Relaxed surfaces of BeHgSi2Sb4 (I-4)

Miller indices refer to the conventional cell with roughly a = 6.0 Å, c = 12.0 Å. A slab's termination, or an adsorbate's site, needn't be the most stable one. Unless it was free, the lattice is the bulk crystal's, which may come from another functional.

A (100) slab (4 Be, 4 Hg, 16 Sb and 8 Si atoms), relaxed in r2SCAN:
32
Lattice="6.0434 0 0 0 11.9546 0 0 0 26.329" pbc="T T F"
Sb 3.92 1.73 7.239
Sb 1.909 3.88 7.297
Si 5.989 2.79 8.657
Hg 1.013 10.161 8.659
Si 2.796 0.028 8.936
Be 2.679 5.342 9.11
Sb 4.74 4.609 10.012
Sb 1.551 7.368 9.991
Sb 4.578 10.54 10.182
Sb 1.192 1.384 10.418
Si 3.078 8.86 11.535
Hg 3.075 3.048 11.598
Si 0.091 6.008 11.679
Be 5.935 11.838 11.788
Sb 1.556 10.48 12.985
Sb 4.457 7.345 13.114
Sb 4.608 1.367 13.215
Sb 1.466 4.503 13.344
Be 3.13 5.861 14.541
Si 2.931 0.031 14.65
Hg 5.991 9.025 14.731
Si 5.987 2.882 14.794
Sb 1.83 7.361 15.911
Sb 4.487 4.563 16.147
Sb 1.47 1.391 16.338
Sb 4.325 10.587 16.317
Be 0.343 11.319 17.219
Si 0.226 6.005 17.393
Hg 2.008 4.184 17.67
Si 3.076 8.768 17.672
Sb 1.113 9.857 19.032
Sb 5.145 7.707 19.09

A (100) slab (4 Be, 4 Hg, 16 Sb and 8 Si atoms), relaxed in r2SCAN with the first 16 atoms held:
32
Lattice="6.0434 0 0 0 11.9546 0 0 0 24.984" pbc="T T F"
Sb 4.551 4.584 10.162
Sb 1.383 1.393 10.271
Sb 1.639 7.37 10.309
Sb 4.514 10.562 10.418
Be 0 0 11.801
Hg 3.022 2.989 11.801
Si 0 5.977 11.801
Si 3.022 8.966 11.801
Sb 1.53 10.562 13.183
Sb 4.661 1.393 13.33
Sb 4.404 7.37 13.293
Sb 1.492 4.584 13.44
Si 3.022 0 14.822
Si 0 2.989 14.822
Be 3.022 5.977 14.822
Hg 0 8.966 14.822
Sb 0.996 11.022 7.067
Sb 4.765 1.042 7.238
Sb 1.02 4.656 7.195
Sb 4.816 6.443 7.817
Hg 5.98 8.923 8.584
Si 5.983 2.857 8.733
Be 2.63 5.706 8.757
Si 2.882 11.876 8.774
Be 0.252 11.331 15.937
Sb 4.428 4.496 16.275
Sb 1.501 1.418 16.355
Sb 1.852 7.4 16.402
Si 5.459 6.777 16.831
Sb 4.209 10.66 16.811
Si 3.864 8.235 17.938
Hg 1.548 4.307 18.778

A (101) slab (3 Be, 3 Hg, 12 Sb and 6 Si atoms), relaxed in r2SCAN with the first 10 atoms held:
24
Lattice="6.0434 0 0 -3.0217 6.6977 0 0 0 29.8149" pbc="T T F"
Hg 3.022 2.667 11.888
Sb 4.661 0.553 12.533
Si 0 5.334 13.236
Sb 1.492 3.352 14.071
Si 0 1.304 14.585
Sb -1.639 5.904 15.196
Be 3.022 3.971 15.933
Sb 4.551 2.104 16.539
Hg 0 6.638 17.281
Sb 1.639 4.524 17.927
Sb 3.99 3.817 7.575
Sb 1.831 5.993 8.531
Si 3.466 1.735 8.985
Si -0.014 4.232 9.154
Sb 1.104 1.973 9.823
Be 3.004 6.625 10.593
Sb -1.456 4.878 11.186
Si 0.022 2.607 18.601
Sb 1.431 0.579 19.482
Si 2.918 5.267 20.044
Sb 4.327 3.099 20.534
Be 3.329 0.923 20.896
Hg 0.139 4.303 22.071
Sb 1.898 6.297 22.215

A (211) slab (4 Be, 4 Hg, 16 Sb and 8 Si atoms), relaxed in r2SCAN with the first 12 atoms held:
32
Lattice="7.3478 0 0 -0.1081 11.2704 0 0 0 24.4451" pbc="T T F"
Sb 3.79 3.228 10.304
Hg 1.189 4.027 10.715
Sb 2.223 10.509 10.95
Be 0 0 11.374
Sb 1.184 6.543 11.829
Si 6.051 7.244 12.033
Sb 7.283 2.26 12.412
Si 4.862 3.217 12.692
Sb 6.167 9.662 12.94
Hg 3.566 10.46 13.351
Sb 4.708 5.672 13.586
Be 2.377 6.433 14.01
Sb 2.294 0.487 7.235
Sb 1.857 8.798 7.428
Sb 0.065 4.228 7.948
Si 0.214 1.755 8.201
Hg 6.651 8.579 8.333
Be 5.382 4.63 9.184
Sb 5.98 11.242 9.21
Si 3.683 0.808 9.43
Sb 4.852 7.04 9.715
Si 2.402 8.132 9.953
Sb 3.522 1.817 14.381
Si 1.051 2.559 14.717
Sb 2.26 8.638 15.14
Si -0.048 9.774 15.315
Hg 6.5 6.069 15.719
Sb 1.57 4.845 15.763
Be 4.951 0.713 15.902
Si 4.099 9.926 16.254
Sb -0.007 0.854 16.392
Sb 5.971 8.435 17.081

A (110) slab (3 Be, 3 Hg, 12 Sb and 6 Si atoms), relaxed in r2SCAN with the first 8 atoms held:
24
Lattice="7.3478 0 0 -2.3772 6.9526 0 0 0 25.1444" pbc="T T F"
Sb 1.292 4.202 11.413
Hg 3.674 0 11.491
Si -1.189 3.476 11.491
Sb 6.275 0.895 11.568
Sb 4.906 4.467 13.523
Be 0 0 13.627
Si 2.485 3.476 13.627
Sb 2.331 0.865 13.731
Sb 1.664 4.254 7.019
Sb 6.244 0.548 7.113
Hg -0.775 3.25 7.673
Si 1.594 6.598 7.811
Sb 2.404 1.04 9.197
Be 2.46 3.548 9.315
Si 0.012 0.003 9.379
Sb 4.799 4.357 9.462
Sb 6.175 0.849 15.661
Si 3.728 0.007 15.775
Sb 1.396 4.363 15.805
Hg 6.008 3.709 15.995
Si -2.1 6.492 17.342
Be 2.858 3.259 17.397
Sb 2.54 0.775 17.951
Sb 4.801 4.297 18.507
